Relaxed structures from a DFT study of Rh-Si divacancy in RhSi (P213)

They can include metastable forms and reference structures, such as a clean host or a free molecule. Learned potentials proposed many of the starting structures, and made any amorphous part.

A periodic cell (63 Rh and 63 Si atoms), relaxed in r2SCAN:
126
Lattice="9.3657 9.3657 0 9.3657 0 9.3657 9.3657 -9.3657 0" pbc="T T T"
Rh 10.048 -8.69 0.727
Rh 14.658 -4.106 0.692
Rh 5.413 -4.004 0.692
Rh 10.073 -3.927 0.707
Si 6.267 -1.578 0.735
Si 10.953 -1.616 0.739
Si 15.644 -1.599 0.739
Rh 10.075 0.71 0.712
Rh 14.751 0.702 0.707
Rh 5.355 0.775 0.742
Si 10.963 3.083 0.736
Rh 10.073 5.399 0.699
Si 6.244 3.026 0.796
Si 15.67 3.076 0.753
Si 11.024 7.824 0.782
Si 12.404 -3.959 1.549
Si 12.022 -7.335 1.566
Si 7.79 -3.954 1.594
Rh 13.352 -1.664 1.62
Rh 8.64 -1.612 1.637
Rh 18.016 -1.649 1.64
Si 7.744 0.749 1.597
Si 12.445 0.73 1.598
Si 17.131 0.743 1.599
Rh 13.334 3.045 1.625
Rh 8.65 3.053 1.637
Si 7.745 5.408 1.596
Si 12.447 5.41 1.587
Rh 8.614 -6.312 1.659
Rh 4.011 -1.717 1.658
Rh 11.185 -5.462 2.938
Rh 15.625 -5.412 3.023
Si 10.129 -3.135 3.037
Rh 6.305 -0.682 3.032
Rh 11.006 -0.721 3.04
Rh 15.671 -0.719 3.046
Si 5.324 1.648 3.002
Si 19.428 1.568 3.043
Rh 10.99 3.966 3.046
Si 14.753 -3.121 3.071
Rh 20.355 -0.727 3.071
Si 10.093 1.59 3.083
Si 14.779 1.592 3.082
Rh 15.656 3.969 3.072
Si 10.11 6.291 3.069
Si 14.798 6.272 3.083
Si 13.31 -0.76 3.944
Si 17.983 -0.751 3.94
Si 8.612 -0.739 3.938
Si 8.615 3.941 3.941
Si 13.301 3.938 3.939
Si 17.996 3.935 3.904
Si 13.288 8.667 3.86
Rh 12.427 -7.689 3.958
Si 13.375 -5.456 3.952
Rh 7.729 -3.051 3.961
Rh 12.413 -3.052 3.992
Rh 17.065 -3.068 3.962
Rh 12.411 1.616 3.966
Rh 17.082 1.622 3.981
Rh 7.706 1.651 3.969
Rh 12.412 6.304 3.973
Rh 10.076 -4.019 5.331
Rh 14.734 -8.655 5.37
Si 15.655 -6.297 5.442
Rh 14.768 -3.974 5.422
Rh 19.414 -3.957 5.364
Si 10.969 -1.606 5.427
Si 15.643 -1.602 5.436
Si 20.332 -1.593 5.406
Rh 10.056 0.698 5.381
Rh 14.753 0.7 5.394
Rh 19.452 0.723 5.372
Si 10.945 3.075 5.405
Si 15.644 3.078 5.425
Si 20.348 3.081 5.407
Rh 14.759 5.397 5.399
Si 15.643 7.778 5.401
Rh 13.35 -6.32 6.335
Rh 18.027 -6.331 6.317
Si 12.45 -3.946 6.286
Si 17.139 -3.947 6.298
Rh 8.671 -1.661 6.325
Rh 13.34 -1.627 6.342
Rh 18.011 -1.618 6.301
Rh 22.706 -1.62 6.294
Si 7.758 0.741 6.276
Si 12.437 0.73 6.269
Si 17.126 0.74 6.286
Si 21.812 0.731 6.29
Rh 13.337 3.03 6.295
Rh 18.023 3.052 6.305
Si 12.452 5.434 6.264
Si 17.13 5.415 6.275
Rh 20.387 -5.354 7.643
Rh 15.717 -5.4 7.743
Rh 11.02 -0.674 7.737
Rh 20.349 -0.713 7.729
Rh 25.048 -0.707 7.719
Rh 15.683 3.964 7.722
Rh 20.355 3.976 7.727
Si 14.796 -3.077 7.783
Si 19.46 -3.085 7.764
Rh 15.67 -0.685 7.757
Si 14.767 1.614 7.801
Si 19.471 1.602 7.758
Si 24.168 1.598 7.762
Si 10.143 1.661 7.844
Si 14.776 6.271 7.764
Si 19.482 6.292 7.769
Rh 21.787 -3.031 8.633
Si 17.984 -0.742 8.628
Si 22.677 -0.74 8.605
Si 13.243 3.922 8.611
Si 17.975 3.941 8.631
Si 22.677 3.944 8.627
Si 17.999 8.618 8.62
Rh 17.104 -7.741 8.663
Si 18.091 -5.473 8.68
Rh 12.412 -3.05 8.654
Rh 17.105 -3.041 8.656
Si 13.276 -0.687 8.719
Rh 17.114 1.631 8.653
Rh 21.778 1.627 8.652
Rh 12.425 1.711 8.678
Rh 17.056 6.31 8.683

A periodic cell (63 Rh and 63 Si atoms), relaxed in r2SCAN:
126
Lattice="9.3657 9.3657 0 9.3657 0 9.3657 9.3657 -9.3657 0" pbc="T T T"
Rh 10.014 -8.676 0.691
Rh 5.401 -3.987 0.686
Rh 10.101 -4.03 0.723
Rh 14.765 -3.954 0.679
Si 6.276 -1.599 0.728
Si 10.961 -1.611 0.734
Si 15.647 -1.59 0.73
Rh 5.441 0.699 0.699
Rh 10.068 0.711 0.706
Rh 14.756 0.706 0.695
Si 6.25 3.073 0.735
Si 10.956 3.09 0.726
Si 15.646 3.08 0.732
Rh 10.073 5.393 0.687
Si 11.051 -6.406 0.818
Si 11.027 7.853 0.781
Rh 8.649 -6.316 1.636
Si 7.777 -3.961 1.591
Si 12.457 -3.963 1.601
Rh 8.659 -1.645 1.611
Rh 13.329 -1.628 1.62
Rh 18.031 -1.637 1.635
Si 7.744 0.746 1.583
Si 12.441 0.74 1.594
Si 17.135 0.748 1.605
Rh 8.648 3.047 1.625
Rh 13.33 3.052 1.621
Si 7.761 5.432 1.578
Si 12.439 5.42 1.579
Rh 13.377 -6.253 1.692
Rh 3.991 -1.688 1.658
Rh 15.7 -5.346 3.037
Rh 6.334 -0.727 3.042
Rh 10.985 -0.709 3.043
Rh 15.669 -0.708 3.046
Si 5.36 1.569 2.991
Rh 10.981 3.969 3.043
Rh 15.667 3.968 3.045
Rh 11.025 -5.456 3.083
Si 10.108 -3.098 3.061
Si 14.773 -3.077 3.077
Rh 20.362 -0.695 3.072
Si 10.09 1.603 3.075
Si 14.781 1.599 3.077
Si 19.579 1.596 3.066
Si 10.095 6.279 3.066
Si 14.79 6.28 3.076
Si 8.618 -0.751 3.933
Si 13.299 -0.735 3.943
Si 17.998 -0.729 3.931
Si 8.608 3.938 3.939
Si 13.297 3.944 3.935
Si 17.99 3.925 3.936
Si 13.233 8.657 3.855
Si 13.259 -5.458 3.97
Rh 7.737 -3.067 3.96
Rh 12.4 -3.037 3.968
Rh 17.093 -3.032 3.977
Rh 7.685 1.627 3.97
Rh 12.411 1.629 3.965
Rh 17.091 1.634 3.971
Rh 12.39 6.311 3.963
Rh 14.593 -8.663 5.249
Rh 19.478 0.739 5.343
Si 15.605 -6.284 5.369
Rh 10.074 -3.985 5.367
Rh 14.732 -3.955 5.389
Rh 19.429 -3.971 5.38
Si 10.958 -1.598 5.422
Si 15.638 -1.591 5.426
Si 20.342 -1.578 5.403
Rh 10.063 0.719 5.375
Rh 14.753 0.715 5.393
Si 20.393 3.017 5.352
Si 10.957 3.083 5.415
Si 15.649 3.084 5.42
Rh 14.754 5.4 5.379
Si 15.621 7.781 5.387
Si 21.745 0.793 6.229
Rh 13.321 -6.349 6.263
Rh 18.006 -6.319 6.298
Si 12.432 -3.916 6.28
Si 17.124 -3.938 6.274
Rh 8.648 -1.63 6.291
Rh 13.328 -1.61 6.333
Rh 18.034 -1.614 6.303
Rh 22.698 -1.641 6.318
Si 7.756 0.749 6.257
Si 17.126 0.74 6.274
Si 12.44 0.754 6.292
Rh 18.037 3.04 6.299
Rh 13.341 3.068 6.295
Si 12.44 5.428 6.275
Si 17.137 5.419 6.27
Rh 15.658 -5.393 7.694
Rh 20.364 -5.389 7.71
Rh 10.981 -0.703 7.722
Rh 15.686 -0.713 7.733
Rh 20.351 -0.699 7.729
Rh 25.037 -0.663 7.67
Si 24.133 1.604 7.735
Rh 15.68 3.977 7.72
Rh 20.381 3.976 7.704
Si 14.786 6.293 7.746
Si 14.777 -3.066 7.765
Si 19.467 -3.094 7.764
Si 10.111 1.609 7.769
Si 14.773 1.596 7.788
Si 19.468 1.611 7.759
Si 19.473 6.291 7.75
Rh 17.077 -7.713 8.641
Si 18.003 -5.434 8.616
Rh 17.112 -3.07 8.645
Si 17.986 -0.739 8.616
Si 22.661 -0.727 8.601
Rh 17.109 1.646 8.634
Rh 21.774 1.642 8.649
Rh 12.41 1.651 8.604
Si 13.297 3.917 8.636
Si 17.995 3.949 8.604
Si 22.671 3.95 8.613
Rh 17.093 6.338 8.637
Si 17.984 8.634 8.609
Rh 12.404 -3.036 8.655
Rh 21.77 -3.049 8.654
Si 13.25 -0.676 8.719

A periodic cell (63 Rh and 63 Si atoms), relaxed in r2SCAN:
126
Lattice="9.3657 9.3657 0 9.3657 0 9.3657 9.3657 -9.3657 0" pbc="T T T"
Rh 10.016 -8.68 0.704
Rh 14.67 -4.089 0.71
Rh 10.11 -4.015 0.743
Rh 5.401 -3.946 0.719
Si 6.292 -1.594 0.735
Rh 5.423 0.747 0.695
Rh 10.084 0.728 0.72
Rh 14.77 0.726 0.725
Si 10.968 3.107 0.747
Rh 10.072 5.411 0.71
Si 10.994 -6.393 0.791
Si 10.975 -1.601 0.752
Si 15.651 -1.582 0.758
Si 6.233 3.041 0.794
Si 15.65 3.098 0.753
Si 11.004 7.833 0.789
Si 7.788 -3.946 1.615
Si 12.469 -3.886 1.649
Rh 8.675 -1.638 1.624
Rh 13.361 -1.611 1.622
Si 7.78 0.748 1.599
Si 12.453 0.76 1.613
Si 17.141 0.756 1.633
Rh 13.339 3.075 1.638
Si 7.742 5.417 1.61
Si 12.448 5.455 1.605
Rh 8.689 -6.311 1.693
Rh 3.978 -1.609 1.655
Rh 18.011 -1.642 1.657
Rh 8.66 3.06 1.653
Rh 12.51 -7.809 2.208
Rh 11.164 -5.427 3.03
Rh 15.639 -5.402 3.044
Rh 6.355 -0.698 3.03
Rh 10.993 -0.688 3.048
Si 5.412 1.615 2.958
Si 10.13 -3.097 3.077
Si 14.73 -3.129 3.103
Rh 15.67 -0.713 3.07
Rh 20.331 -0.733 3.114
Si 10.104 1.616 3.096
Si 14.793 1.609 3.093
Si 19.64 1.596 3.103
Rh 10.99 3.986 3.061
Rh 15.677 3.991 3.055
Si 10.097 6.294 3.103
Si 14.788 6.322 3.093
Si 13.242 8.787 3.809
Si 13.303 -5.938 3.85
Si 13.307 3.966 3.943
Rh 17.071 -3.063 3.986
Rh 7.748 -3.044 3.979
Rh 12.401 -2.977 4.006
Si 8.634 -0.739 3.95
Si 13.315 -0.726 3.955
Si 17.989 -0.738 3.959
Rh 7.701 1.645 3.993
Rh 12.424 1.638 3.978
Rh 17.093 1.643 3.987
Si 17.993 3.937 3.956
Si 8.615 3.955 3.958
Rh 12.428 6.325 3.968
Rh 14.656 -8.675 5.301
Si 15.62 -6.281 5.402
Rh 10.087 -4.014 5.352
Rh 14.736 -3.972 5.406
Rh 19.444 -3.957 5.405
Si 10.967 -1.585 5.437
Si 15.634 -1.605 5.44
Si 20.352 -1.572 5.424
Rh 10.07 0.727 5.396
Rh 14.761 0.723 5.413
Rh 19.475 0.752 5.37
Si 20.396 3.038 5.384
Si 10.96 3.095 5.425
Si 15.657 3.093 5.424
Rh 14.763 5.419 5.395
Si 15.636 7.79 5.41
Rh 13.334 -6.362 6.271
Rh 18.017 -6.31 6.321
Si 12.457 -3.937 6.267
Si 17.119 -3.941 6.287
Rh 8.672 -1.642 6.329
Rh 18.026 -1.614 6.313
Rh 22.703 -1.61 6.325
Si 17.129 0.747 6.29
Si 7.765 0.753 6.286
Si 12.455 0.763 6.304
Si 21.757 0.787 6.264
Rh 18.039 3.046 6.327
Rh 13.34 3.078 6.291
Si 17.147 5.427 6.282
Si 12.45 5.45 6.282
Rh 13.341 -1.604 6.353
Rh 15.654 -5.388 7.724
Rh 20.369 -5.386 7.736
Rh 11.003 -0.674 7.736
Rh 25.056 -0.671 7.715
Rh 15.703 3.992 7.709
Rh 20.388 3.991 7.727
Si 14.783 -3.068 7.768
Si 19.478 -3.081 7.778
Rh 15.697 -0.702 7.757
Rh 20.348 -0.703 7.758
Si 10.12 1.62 7.792
Si 14.8 1.627 7.784
Si 19.482 1.624 7.78
Si 24.144 1.601 7.753
Si 14.778 6.296 7.768
Si 19.482 6.29 7.77
Si 18.006 -5.427 8.639
Si 17.994 -0.738 8.636
Si 22.676 -0.709 8.609
Si 13.324 3.929 8.585
Si 17.992 3.955 8.638
Si 22.677 3.965 8.638
Si 17.993 8.631 8.639
Rh 17.084 -7.695 8.672
Rh 17.123 -3.073 8.658
Rh 12.412 -3.028 8.668
Rh 21.792 -3.033 8.666
Si 13.265 -0.662 8.704
Rh 12.45 1.694 8.651
Rh 17.116 1.65 8.663
Rh 21.788 1.651 8.668
Rh 17.052 6.331 8.692
